Relaxed structures from a DFT study of one triplet O2 molecule in hydrogenated amorphous carbon (a-C:H) with 36% H (modelled as C96H54)

They can include metastable forms, forms that only their symmetry keeps from distorting, and reference structures, such as a clean host or a free molecule. Many lattices were held, and may come from another functional. Learned potentials proposed many of the starting structures, and made any amorphous part.

A cell of the film with one added O2 (96 C, 54 H and 2 O atoms, net moment 2 μB), relaxed in r2SCAN+rVV10:
152
Lattice="10.2548 -0.0977 -0.2893 -0.0942 10.4037 0.2877 -0.2813 0.2827 10.4784" pbc="T T T"
C 7.519 5.342 -0.029
C 7.939 1.733 0.39
C 5.55 1.969 0.393
C 8.155 3.053 0.376
H 2.393 8.946 0.443
C 4.842 5.099 0.499
H 1.804 6.597 0.513
C 6.394 10.151 0.554
H 4.33 9.362 0.661
H 10.135 0.442 0.803
C 3.102 1.218 0.8
H 0.85 4.411 0.907
C 4.545 1 1.1
H 4.507 5.952 1.088
C 5.031 9.961 1.246
H 7.38 7.694 1.338
H 8.122 9.328 1.329
C 7.735 5.126 1.448
C 0.514 3.639 1.593
C 4.854 4.01 1.583
C 8.252 0.936 1.655
C 2.499 2.029 1.671
C 8.183 3.714 1.72
H 4.975 7.29 1.696
C 7.412 10.06 1.671
C 9.743 0.511 1.83
C 1.142 2.48 1.832
C 5.727 2.769 1.769
H 9.508 8.798 1.82
H 1.338 8.709 2.024
C 9.637 3.748 2.293
C 3.753 3.925 2.346
C 7.082 7.402 2.35
H 2.983 4.694 2.386
C 4.747 1.74 2.456
C 7.416 5.929 2.477
C 5.547 7.685 2.542
C 7.059 2.959 2.593
C 5.343 9.225 2.599
C 9.837 9.438 2.644
H 9.766 4.734 2.747
H 3.018 7.614 2.674
C 0.378 1.648 2.829
C 3.452 2.522 2.797
H 1.655 10.143 2.912
C 7.677 1.601 2.991
C 1.08 9.208 2.962
C 6.759 9.664 2.961
C 9.971 2.652 3.326
C 7.568 8.449 3.441
H 3.425 9.899 3.41
H 1.055 1.12 3.501
C 6.698 0.506 3.634
C 5.117 0.828 3.62
C 2.828 7.747 3.741
C 4.466 9.817 3.705
C 7.15 5.301 3.831
C 5.159 6.932 3.789
C 9.015 8.835 3.822
H 1.286 4.17 3.881
H 9.525 7.867 3.946
C 8.756 2.08 3.995
C 6.917 3.736 3.963
C 1.721 8.438 4.064
C 3.099 2.256 4.261
C 5.82 5.863 4.251
H 7.155 8.032 4.357
H 9.126 1.222 4.538
C 0.834 3.433 4.551
C 4.05 7.488 4.614
C 8.361 5.497 4.733
C 5.645 3.654 4.785
H 8.832 6.468 4.844
C 4.279 1.469 4.887
C 8.084 3.14 4.873
C 2.013 2.569 5.016
C 4.621 8.963 4.975
C 8.959 4.354 5.09
C 5.136 4.883 5.061
C 9.183 9.492 5.25
C 6.816 10.234 5.258
C 5.323 2.404 5.474
C 1.323 8.573 5.501
C 5.994 9.2 5.548
C 0.156 4.26 5.697
H 0.939 7.558 5.72
C 3.625 0.452 5.799
H 0.663 5.228 5.79
C 3.679 6.646 5.832
C 4.093 5.36 5.924
C 0.157 9.392 6.066
C 8.045 10.198 6.137
C 3.857 9.421 6.193
H 9.596 1.415 6.277
C 6.266 1.983 6.323
C 7.68 2.48 6.297
C 8.566 1.181 6.531
C 1.932 2.032 6.451
C 2.515 8.72 6.519
C 2.553 0.687 6.553
H 0.285 3.753 6.655
H 3.726 4.72 6.728
H 0.901 2.005 6.791
H 6.098 1.1 6.922
C 6.163 8.666 6.933
C 2.858 7.278 6.957
H 6.185 7.565 6.979
H 2.435 2.746 7.13
H 1.933 6.705 7.104
H 8.758 7.579 7.156
C 7.517 9.315 7.368
C 8.022 3.381 7.474
C 4.811 9.264 7.484
C 0.502 9.56 7.475
H 8.577 1.028 7.613
H 9.084 3.583 7.593
C 1.986 9.774 7.553
H 5.047 10.284 7.8
C 8.61 8.382 7.899
H 4.564 6.678 8.102
H 7.283 10.024 8.171
C 3.649 7.23 8.299
H 6.156 3.626 8.404
C 7.229 3.815 8.46
C -0.285 9.11 8.47
C 4.01 8.664 8.634
H 8.247 7.901 8.816
C 2.698 9.492 8.893
H 6.357 1.536 9.124
O 0.844 3.231 9.129
H 3.637 4.563 9.138
H 5.621 5.528 9.102
O 0.346 2.116 9.307
H 3.014 10.458 9.304
H 8.869 4.57 9.533
C 2.929 6.589 9.457
H 4.61 8.67 9.55
C 7.806 4.347 9.75
C 0.282 9.129 9.862
C 3.354 5.227 9.967
C 1.8 8.798 9.956
H 4.816 2.911 10.123
C 5.761 5.883 10.126
H 7.793 6.494 10.077
H 5.634 6.97 10.068
C 2.04 7.325 10.136
C 6.408 1.443 10.211
H 6.306 9.663 10.275
H 0.11 10.122 10.303
H 2.324 1.115 10.394
H 2.523 4.756 10.496
H -0.261 8.417 10.5

A cell of the film with one added O2 (96 C, 54 H and 2 O atoms, net moment 2 μB), relaxed in r2SCAN+rVV10:
152
Lattice="10.2548 -0.0977 -0.2893 -0.0942 10.4037 0.2877 -0.2813 0.2827 10.4784" pbc="T T T"
C 7.502 5.349 -0.035
H 2.789 4.54 0.051
C 7.925 1.737 0.381
C 5.535 1.975 0.386
C 8.128 3.056 0.37
H 2.389 9.03 0.441
C 4.838 5.119 0.519
C 6.38 10.156 0.547
H 1.837 6.67 0.556
H 4.319 9.362 0.659
H 10.12 0.44 0.79
C 3.089 1.233 0.783
H 0.838 4.418 0.886
C 4.53 1.005 1.089
H 4.52 5.965 1.124
C 5.019 9.966 1.241
H 7.367 7.7 1.332
H 8.11 9.332 1.32
C 7.723 5.133 1.442
C 8.241 0.941 1.645
C 0.497 3.642 1.564
C 4.842 4.015 1.585
C 2.487 2.038 1.659
C 8.168 3.72 1.709
H 4.962 7.302 1.696
C 7.401 10.065 1.663
C 9.732 0.513 1.818
C 1.128 2.485 1.805
C 5.713 2.773 1.762
H 9.5 8.8 1.813
H 1.332 8.707 2.023
C 9.626 3.751 2.272
C 3.741 3.929 2.347
C 7.071 7.407 2.345
C 4.733 1.744 2.448
H 2.974 4.7 2.394
C 7.405 5.935 2.471
C 5.536 7.693 2.541
C 7.046 2.964 2.586
C 5.333 9.233 2.595
C 9.829 9.441 2.636
H 9.762 4.738 2.723
H 3.016 7.619 2.676
C 0.369 1.653 2.808
C 3.437 2.523 2.791
H 1.648 10.145 2.905
C 7.667 1.607 2.98
C 1.072 9.21 2.959
C 6.75 9.67 2.954
C 9.962 2.656 3.306
C 7.559 8.455 3.434
H 3.416 9.905 3.409
H 1.051 1.129 3.478
C 6.691 0.513 3.626
C 5.108 0.835 3.614
C 2.823 7.752 3.741
C 4.458 9.824 3.701
C 7.14 5.307 3.825
C 5.151 6.94 3.79
C 9.008 8.836 3.814
H 1.276 4.173 3.867
H 9.517 7.868 3.935
C 8.748 2.085 3.98
C 6.906 3.742 3.957
C 1.715 8.441 4.062
C 5.813 5.87 4.249
C 3.088 2.261 4.257
H 7.147 8.039 4.351
H 9.12 1.225 4.518
C 0.822 3.434 4.533
C 4.044 7.497 4.617
C 8.352 5.502 4.725
C 5.64 3.663 4.786
H 8.824 6.472 4.838
C 4.271 1.479 4.881
C 8.078 3.144 4.863
C 2.001 2.576 5.012
C 4.616 8.973 4.972
C 8.95 4.357 5.076
C 5.132 4.892 5.065
C 9.18 9.491 5.242
C 6.813 10.241 5.25
C 5.319 2.411 5.47
C 1.32 8.576 5.5
C 5.991 9.209 5.543
C 0.141 4.25 5.678
H 0.942 7.559 5.723
C 3.617 0.463 5.79
H 0.66 5.208 5.806
C 3.68 6.659 5.842
C 4.096 5.374 5.935
C 0.152 9.392 6.06
C 8.045 10.2 6.126
H 9.599 1.419 6.239
C 3.853 9.434 6.188
C 6.267 1.982 6.311
C 7.681 2.474 6.291
C 2.546 0.701 6.545
C 8.575 1.18 6.512
C 1.939 2.054 6.458
C 2.513 8.733 6.518
H 0.248 3.715 6.62
H 3.734 4.736 6.744
H 0.92 2.048 6.838
H 6.097 1.1 6.91
C 6.159 8.678 6.929
C 2.86 7.295 6.966
H 6.177 7.577 6.98
H 2.482 2.762 7.112
H 1.935 6.723 7.115
H 8.754 7.584 7.172
C 7.515 9.325 7.362
C 8.026 3.349 7.489
C 4.81 9.286 7.476
C 0.499 9.569 7.469
C 1.981 9.791 7.546
H 8.608 1.028 7.595
H 9.095 3.455 7.661
H 5.05 10.307 7.783
C 8.608 8.396 7.905
H 4.566 6.708 8.118
H 7.281 10.042 8.159
H 6.139 3.713 8.334
C 3.651 7.263 8.311
C 7.219 3.834 8.44
C -0.285 9.125 8.467
O 0.295 5.564 8.604
C 4.012 8.698 8.631
O 0.868 4.471 8.679
H 8.244 7.926 8.827
C 2.701 9.529 8.886
H 6.339 1.544 9.117
H 5.594 5.549 9.111
H 3.607 4.609 9.163
H 3.022 10.501 9.279
H 8.837 4.574 9.549
C 2.946 6.646 9.489
H 4.614 8.711 9.544
C 7.776 4.351 9.746
C 0.286 9.171 9.858
C 3.344 5.278 9.996
C 1.808 8.855 9.964
H 4.803 2.919 10.117
C 5.747 5.9 10.134
H 7.783 6.495 10.065
H 5.621 6.989 10.081
C 6.393 1.449 10.204
C 2.069 7.393 10.173
H 6.293 9.669 10.268
H 0.109 10.175 10.276
H 2.309 1.156 10.365
H -0.254 8.473 10.513

A cell of the film with one added O2 (96 C, 54 H and 2 O atoms, net moment 2 μB), relaxed in r2SCAN+rVV10:
152
Lattice="10.2548 -0.0977 -0.2893 -0.0942 10.4037 0.2877 -0.2813 0.2827 10.4784" pbc="T T T"
C 7.541 5.38 -0.037
H 2.814 4.539 0.069
C 7.97 1.779 0.387
C 5.593 2.029 0.412
C 8.185 3.095 0.373
H 2.389 8.966 0.424
C 4.865 5.144 0.511
H 1.794 6.623 0.506
C 6.415 10.204 0.541
H 4.347 9.421 0.644
H 10.149 0.481 0.787
C 3.133 1.276 0.786
H 0.88 4.447 0.885
C 4.574 1.056 1.092
H 4.55 6.003 1.101
C 5.052 10.013 1.233
H 7.396 7.731 1.324
H 8.139 9.372 1.315
C 7.758 5.166 1.442
C 0.537 3.674 1.566
C 4.883 4.056 1.596
C 8.274 0.979 1.651
C 2.527 2.075 1.665
C 8.211 3.756 1.714
H 4.99 7.333 1.686
C 7.432 10.105 1.661
C 9.763 0.55 1.817
C 1.167 2.516 1.81
C 5.76 2.814 1.785
H 9.524 8.841 1.8
H 1.349 8.732 2.006
C 9.666 3.789 2.275
C 7.099 7.44 2.337
C 3.778 3.967 2.352
H 3.005 4.734 2.387
C 4.772 1.785 2.458
C 7.439 5.969 2.47
C 5.565 7.726 2.531
C 7.09 3.001 2.598
C 5.361 9.268 2.585
C 9.855 9.475 2.626
H 9.806 4.775 2.726
H 3.043 7.654 2.655
C 0.403 1.686 2.809
C 3.477 2.564 2.799
C 1.097 9.239 2.941
C 6.778 9.704 2.948
H 1.676 10.171 2.881
C 7.705 1.639 2.989
C 9.999 2.692 3.307
C 7.585 8.487 3.423
H 3.443 9.943 3.394
H 1.081 1.156 3.479
C 6.72 0.542 3.627
C 5.138 0.863 3.614
C 2.848 7.782 3.721
C 4.483 9.855 3.691
C 7.179 5.342 3.828
C 5.18 6.97 3.779
C 9.032 8.866 3.8
H 1.322 4.204 3.859
H 9.54 7.896 3.916
C 8.79 2.118 3.987
C 6.952 3.776 3.965
C 1.739 8.469 4.043
C 5.845 5.901 4.244
C 3.122 2.29 4.259
H 7.174 8.07 4.342
H 9.166 1.261 4.527
C 0.863 3.47 4.527
C 4.066 7.523 4.6
C 8.394 5.537 4.727
C 5.679 3.69 4.781
H 8.867 6.508 4.835
C 4.301 1.5 4.886
C 8.125 3.178 4.871
C 2.022 2.591 4.996
C 5.158 4.918 5.049
C 4.633 9 4.96
C 8.995 4.395 5.083
C 9.195 9.509 5.23
C 6.829 10.264 5.248
C 5.366 2.433 5.458
C 1.336 8.592 5.479
C 6.002 9.233 5.535
C 0.193 4.301 5.678
H 0.958 7.574 5.691
C 3.635 0.481 5.789
H 0.703 5.268 5.765
C 3.694 6.68 5.815
C 4.105 5.394 5.903
C 0.166 9.402 6.047
C 8.059 10.213 6.122
C 3.865 9.45 6.18
H 9.617 1.406 6.264
C 6.315 2.015 6.304
C 7.73 2.503 6.29
C 1.875 2.019 6.406
C 2.545 0.709 6.538
C 8.587 1.186 6.517
C 2.524 8.743 6.503
H 0.326 3.795 6.636
H 0.824 1.929 6.663
H 3.725 4.756 6.697
H 6.132 1.159 6.939
C 2.87 7.303 6.944
H 6.185 7.584 6.948
C 6.168 8.686 6.913
H 2.271 2.754 7.124
H 1.944 6.729 7.085
H 8.763 7.592 7.136
C 7.524 9.327 7.351
C 8.101 3.371 7.491
C 4.818 9.287 7.471
C 0.506 9.568 7.455
C 1.987 9.79 7.537
H 8.598 1.034 7.6
H 9.176 3.473 7.655
H 5.068 10.301 7.787
C 8.615 8.392 7.88
O 4.174 2.945 7.993
H 4.567 6.694 8.102
H 7.291 10.038 8.153
H 6.227 3.758 8.338
C 3.654 7.252 8.294
O 4.089 1.767 8.384
C 7.304 3.871 8.442
C -0.284 9.126 8.45
C 4.012 8.688 8.623
H 8.252 7.911 8.796
C 2.691 9.504 8.88
H 6.379 1.608 9.129
H 5.628 5.515 9.105
H 3.628 4.593 9.186
H 2.985 10.46 9.307
C 2.931 6.62 9.46
H 4.612 8.703 9.54
H 8.918 4.628 9.557
C 7.853 4.395 9.746
C 0.28 9.174 9.842
C 1.789 8.818 9.939
C 3.361 5.274 9.999
H 5.645 6.987 10.025
C 5.777 5.902 10.117
H 7.804 6.541 10.075
C 2.026 7.35 10.125
C 6.437 1.5 10.213
H 4.885 3.001 10.164
H 0.132 10.188 10.249
H 6.326 9.719 10.258
H 2.353 1.187 10.374
H -0.277 8.497 10.505

A cell of the film with one added O2 (96 C, 54 H and 2 O atoms, net moment 2 μB), relaxed in r2SCAN+rVV10:
152
Lattice="10.2548 -0.0977 -0.2893 -0.0942 10.4037 0.2877 -0.2813 0.2827 10.4784" pbc="T T T"
C 7.483 5.275 -0.049
C 7.92 1.685 0.4
C 5.526 1.935 0.389
C 8.134 3 0.396
C 4.808 5.074 0.495
H 1.737 6.627 0.496
H 2.41 8.96 0.456
C 6.368 10.114 0.563
H 4.306 9.327 0.672
H 10.102 0.395 0.814
C 3.075 1.193 0.79
H 0.82 4.368 0.878
C 4.518 0.97 1.095
H 4.518 5.939 1.091
H 7.348 7.67 1.34
H 8.097 9.29 1.337
C 5.005 9.932 1.254
C 7.698 5.085 1.434
C 0.481 3.598 1.565
C 4.815 3.979 1.572
C 8.225 0.897 1.662
C 2.47 1.996 1.666
C 8.157 3.679 1.724
H 4.938 7.274 1.702
C 7.387 10.022 1.68
C 9.715 0.474 1.841
C 1.111 2.442 1.812
C 5.696 2.742 1.762
H 9.477 8.763 1.841
H 1.304 8.659 2.043
C 9.615 3.719 2.279
C 3.715 3.893 2.334
C 7.049 7.371 2.349
H 2.943 4.66 2.373
C 4.718 1.714 2.451
C 7.375 5.893 2.459
C 5.516 7.665 2.546
C 7.03 2.928 2.592
C 5.315 9.202 2.608
H 9.756 4.709 2.722
H 2.992 7.593 2.692
C 9.809 9.403 2.662
C 0.355 1.618 2.823
C 3.42 2.492 2.793
H 1.626 10.107 2.905
C 7.65 1.573 2.986
C 1.051 9.173 2.974
C 6.733 9.633 2.969
C 9.95 2.627 3.315
H 3.401 9.878 3.425
H 1.038 1.097 3.495
C 7.538 8.415 3.453
C 6.677 0.485 3.63
C 5.094 0.809 3.619
C 4.443 9.797 3.714
C 7.113 5.266 3.815
C 5.129 6.914 3.791
C 2.807 7.733 3.759
C 8.988 8.798 3.84
H 1.267 4.14 3.863
C 8.733 2.055 3.982
C 6.888 3.706 3.963
H 9.5 7.832 3.962
C 1.698 8.419 4.083
C 5.777 5.827 4.232
C 3.076 2.24 4.263
H 7.119 7.998 4.369
H 9.104 1.19 4.51
C 0.814 3.412 4.541
C 4.033 7.476 4.627
C 8.341 5.465 4.691
C 5.619 3.623 4.781
H 8.807 6.438 4.801
C 4.258 1.454 4.886
C 8.067 3.112 4.871
C 1.992 2.559 5.021
C 5.074 4.848 5.023
C 4.607 8.954 4.99
C 8.937 4.33 5.067
C 9.158 9.456 5.266
C 6.802 10.232 5.255
C 5.313 2.377 5.475
C 1.302 8.561 5.519
C 5.975 9.21 5.568
C 0.134 4.254 5.674
H 0.633 5.229 5.745
H 0.921 7.546 5.742
C 3.596 0.444 5.79
C 3.656 6.63 5.837
C 4.034 5.33 5.892
C 0.137 9.38 6.083
C 8.034 10.193 6.13
H 9.605 1.405 6.181
C 3.833 9.418 6.198
C 6.267 1.945 6.311
C 7.685 2.432 6.293
C 8.594 1.155 6.491
C 1.934 2.043 6.47
C 2.497 8.714 6.53
C 2.536 0.687 6.554
H 0.27 3.769 6.642
H 3.661 4.682 6.686
O 6.629 5.8 6.842
H 6.087 1.073 6.919
H 0.916 2.045 6.853
C 2.847 7.273 6.968
H 6.116 7.647 7.044
C 6.129 8.73 6.97
H 2.487 2.747 7.119
H 1.923 6.698 7.121
H 8.777 7.711 7.246
C 7.482 9.386 7.396
C 8.046 3.257 7.512
C 4.777 9.306 7.501
C 0.492 9.589 7.485
H 8.673 1.007 7.571
O 7.618 6.018 7.551
C 1.974 9.778 7.558
H 9.115 3.428 7.651
H 4.967 10.334 7.819
C 8.596 8.509 7.976
H 4.549 6.682 8.129
H 7.234 10.139 8.153
C 3.634 7.241 8.313
H 6.167 3.534 8.394
C 7.245 3.672 8.492
C -0.299 9.229 8.511
C 3.992 8.678 8.644
H 8.247 8.035 8.902
C 2.688 9.509 8.901
H 6.338 1.486 9.132
H 3.555 4.57 9.15
H 5.568 5.388 9.095
H 3.012 10.478 9.298
H 8.848 4.503 9.547
C 2.894 6.612 9.47
H 4.596 8.682 9.557
C 7.789 4.266 9.762
C 0.297 9.259 9.89
C 3.297 5.242 9.982
H 7.754 6.423 10.046
H 5.603 6.884 9.975
C 1.789 8.838 9.968
H 4.795 2.875 10.114
C 5.724 5.8 10.094
C 1.993 7.355 10.13
C 6.386 1.403 10.219
H 6.279 9.625 10.286
H 0.207 10.279 10.294
H 2.297 1.11 10.376
H 2.462 4.792 10.521
H -0.283 8.614 10.564

A cell of the film with one added O2 (96 C, 54 H and 2 O atoms, net moment 2 μB), relaxed in r2SCAN+rVV10:
152
Lattice="10.7473 0.3536 -0.4012 0.3643 10.5451 0.0131 -0.4098 0.0125 10.3852" pbc="T T T"
C 9.975 5.808 -0.058
H 1.183 2.846 0.002
C 3.369 7.913 0.17
C 0.419 7.994 0.203
C 9.773 10.344 0.178
H 3.52 2.211 0.314
H 5.828 2.455 0.323
C 6.389 5.5 0.26
C 7.706 5.816 0.253
C 8.071 8.332 0.377
H 1.209 4.966 0.466
H 10.536 1.609 0.576
H 3.82 3.919 0.63
H 2.605 6.027 0.762
C 10.294 8.079 0.761
C 6.657 8.753 0.782
C 5.45 6.588 0.888
C 9.713 1.038 1.026
H 8.832 1.695 0.989
C 8.265 6.942 1.045
C 9.255 9.122 0.997
C 9.78 6.727 1.134
H 3.237 8.256 1.203
H 6.683 9.73 1.282
H 4.637 6.091 1.428
C 6.19 7.627 1.782
H 4.2 1.344 2.202
C 7.512 7.117 2.304
C 8.883 9.342 2.438
C 10.002 0.805 2.529
C 10.304 6.292 2.482
H 1.637 1.859 2.584
H 3.536 3.708 2.721
H 0.364 5.21 2.821
H 4.872 9.085 2.789
H 7.416 6.199 2.896
H 9.823 1.775 3.009
C 5.528 8.239 3.03
H 5.834 2.834 3.144
C 9.338 10.391 3.143
C 1.766 0.958 3.196
H 10.594 3.862 3.225
C 8.033 8.25 3.169
C 0.712 0.13 3.332
C 4.376 1.246 3.28
H 5.101 0.435 3.409
H 4.44 5.817 3.371
H 8.045 3.798 3.476
H 7.78 2.016 3.567
H 4.918 7.528 3.595
C 3.95 3.68 3.737
C 9.998 6.715 3.742
C 4.997 2.552 3.796
C 6.733 8.673 3.845
C 3.05 0.909 4.019
C 4.654 4.969 4.007
H 1.21 9.778 3.957
H 1.863 3.35 4.124
C 10.082 3.935 4.175
C 9.057 7.774 4.166
C 8.736 3.92 4.3
C 7.686 1.381 4.431
C 8.647 10.732 4.422
H 3.485 10.446 4.468
C 2.782 3.337 4.722
C 10.692 6.159 4.912
C 5.567 5.035 4.977
C 6.818 9.209 5.056
C 2.938 1.899 5.238
H 6.143 5.945 5.157
C 5.456 2.471 5.262
H 2.261 5.295 5.274
C 9.199 8.513 5.294
H 0.814 1.484 5.38
C 10.653 4.639 5.385
C 6.753 1.66 5.534
C 8.205 9.657 5.495
C 8.353 4.204 5.673
H 5.954 9.395 5.692
H 6.374 0.686 5.785
C 2.481 4.373 5.822
O 3.251 8.123 5.751
H 0.446 8.846 5.792
C 5.74 3.876 5.904
C 1.689 1.514 6.037
C 10.56 8.491 5.962
C 4.273 1.835 6.074
C 0.308 6.714 6.238
H 4.463 0.767 6.262
C 9.473 4.573 6.345
H 10.1 10.804 6.322
H 1.813 0.506 6.467
C 7.172 3.789 6.519
C 1.212 3.966 6.578
H 3.663 5.854 6.738
C 7.379 2.267 6.891
O 3.087 8.594 6.884
C 3.459 4.811 6.962
C 8.213 10.093 7.039
C 1.504 2.511 7.135
H 5.26 6.659 7.133
C 4.763 4.035 7.159
H 7.393 5.749 7.248
C 9.179 0.321 7.253
C 8.87 1.834 7.33
C 4.242 2.583 7.443
C 0.78 6.292 7.482
H 8.299 9.116 7.526
C 9.835 2.723 7.663
C 7.161 4.762 7.676
C 9.626 4.253 7.819
C 1.169 4.92 7.799
C 7.072 10.758 7.824
C 6.477 1.544 7.929
C -0.003 8.427 7.869
C 2.812 2.462 7.987
C 5.701 4.815 8.207
C 5.348 6.313 8.17
C 10.378 9.891 8.166
C 0.538 2.112 8.303
C 2.609 4.832 8.316
H 2.775 1.44 8.403
C 0.571 7.234 8.431
H 6.442 10.08 8.382
H 0.741 1.066 8.566
C 5.147 2.011 8.578
C 8.309 4.434 8.64
H 6.215 6.851 8.562
H 4.702 1.065 8.919
C 0.217 4.403 8.9
H 8.122 3.424 9.028
C 4.174 6.65 9.005
C 2.524 3.441 9.083
C 3.007 6.01 9.133
H 5.785 8.689 9.054
C 0.997 3.15 9.354
C 5.736 4.3 9.67
H 7.808 8.295 9.676
C 10.576 9.823 9.695
H 6.71 3.845 9.776
C 8.411 5.317 9.845
C 4.949 2.989 9.859
C 0.719 6.887 9.858
H 2.645 8.731 9.878
H 8.568 10.652 9.869
C 5.263 8.754 10.009
H 4.65 9.662 9.975
C 0.123 5.397 10.093
C 3.466 3.158 10.237
C 2.193 6.667 10.241
C 4.379 7.539 10.184
H 0.713 10.081 10.353

A cell of the film with one added O2 (96 C, 54 H and 2 O atoms, net moment 2 μB), relaxed in r2SCAN+rVV10:
152
Lattice="10.7473 0.3536 -0.4012 0.3643 10.5451 0.0131 -0.4098 0.0125 10.3852" pbc="T T T"
C 9.975 5.807 -0.063
H 1.185 2.848 0.002
C 3.37 7.922 0.149
C 6.387 5.505 0.25
C 7.705 5.818 0.244
C 0.418 7.992 0.198
C 9.775 10.343 0.172
H 3.52 2.217 0.314
H 5.83 2.461 0.319
C 8.072 8.333 0.371
H 1.212 4.967 0.463
H 10.546 1.604 0.571
H 3.822 3.927 0.624
H 2.612 6.039 0.754
C 10.295 8.078 0.758
C 6.657 8.755 0.774
C 5.447 6.591 0.877
C 9.715 1.04 1.016
H 8.84 1.704 0.966
C 8.264 6.943 1.037
C 9.256 9.123 0.992
C 9.779 6.725 1.129
H 3.235 8.276 1.176
H 6.682 9.732 1.274
H 4.633 6.098 1.416
C 6.189 7.628 1.773
H 4.201 1.319 2.205
C 7.51 7.117 2.295
C 8.882 9.343 2.431
C 9.989 0.816 2.523
H 1.673 1.828 2.526
C 10.297 6.282 2.478
H 3.529 3.691 2.716
H 0.348 5.192 2.818
H 4.854 9.063 2.797
H 7.414 6.199 2.886
H 9.796 1.787 2.998
C 5.529 8.229 3.026
H 5.828 2.818 3.139
C 9.331 10.396 3.136
C 1.767 0.955 3.184
H 10.594 3.847 3.224
C 8.033 8.251 3.161
C 0.695 0.157 3.349
C 4.373 1.229 3.285
H 4.445 5.797 3.348
O 2.225 7.416 3.272
H 5.097 0.418 3.421
H 8.04 3.795 3.472
H 7.771 2.016 3.563
H 4.939 7.504 3.591
C 3.946 3.666 3.731
C 9.99 6.706 3.74
C 4.992 2.539 3.793
C 6.733 8.672 3.837
C 3.044 0.899 4.02
C 4.654 4.954 3.994
H 1.174 9.841 4.023
H 1.86 3.334 4.119
C 10.079 3.927 4.171
C 9.055 7.774 4.158
C 8.733 3.916 4.296
C 7.681 1.381 4.428
C 8.643 10.733 4.415
O 2.435 7.581 4.484
H 3.468 10.434 4.469
C 2.778 3.326 4.718
C 10.678 6.149 4.909
C 5.567 5.025 4.963
C 6.816 9.209 5.047
H 6.149 5.932 5.134
C 2.935 1.889 5.239
C 5.453 2.465 5.259
H 2.251 5.282 5.265
C 9.194 8.513 5.287
H 0.814 1.465 5.387
C 10.65 4.63 5.382
C 6.75 1.656 5.532
C 8.202 9.658 5.488
C 8.351 4.198 5.668
H 5.951 9.393 5.683
H 6.373 0.682 5.782
C 2.476 4.364 5.816
H 0.445 8.828 5.788
C 5.738 3.872 5.897
C 1.69 1.504 6.041
C 10.55 8.483 5.959
C 4.272 1.83 6.073
C 0.292 6.705 6.236
H 4.465 0.763 6.264
C 9.472 4.566 6.341
H 10.098 10.8 6.317
H 1.82 0.498 6.477
C 7.17 3.786 6.514
C 1.209 3.958 6.575
H 3.656 5.854 6.723
C 7.378 2.265 6.887
C 3.455 4.81 6.952
C 8.211 10.091 7.033
C 1.503 2.505 7.136
H 5.262 6.654 7.117
C 4.76 4.035 7.151
H 7.393 5.746 7.24
C 8.869 1.831 7.327
C 9.542 10.863 7.261
C 4.241 2.582 7.439
C 0.774 6.286 7.478
H 8.296 9.113 7.519
C 9.834 2.719 7.662
C 7.159 4.76 7.669
C 9.624 4.249 7.816
C 1.167 4.915 7.793
C 7.072 10.757 7.821
C 6.477 1.544 7.926
C -0.009 8.421 7.864
C 2.812 2.462 7.987
C 5.7 4.816 8.198
C 5.348 6.314 8.156
C 10.376 9.887 8.162
C 0.538 2.108 8.304
C 2.608 4.833 8.307
H 2.776 1.441 8.407
C 0.564 7.228 8.426
H 6.444 10.08 8.382
H 6.215 6.852 8.548
H 0.74 1.063 8.571
C 5.148 2.012 8.575
C 8.308 4.433 8.634
H 4.703 1.067 8.919
C 0.217 4.401 8.897
H 8.119 3.423 9.024
C 4.172 6.656 8.989
H 5.796 8.686 9.046
C 2.524 3.443 9.08
C 3.005 6.016 9.119
C 0.997 3.15 9.352
C 5.734 4.304 9.662
H 7.81 8.298 9.67
C 10.576 9.82 9.69
H 6.708 3.849 9.768
C 8.41 5.317 9.839
H 2.649 8.733 9.846
C 4.95 2.993 9.854
C 0.718 6.886 9.853
H 8.57 10.65 9.863
C 5.268 8.755 9.998
H 4.657 9.665 9.959
C 0.124 5.396 10.089
C 3.466 3.163 10.234
C 2.194 6.673 10.23
C 4.38 7.543 10.17
H 0.714 10.077 10.345
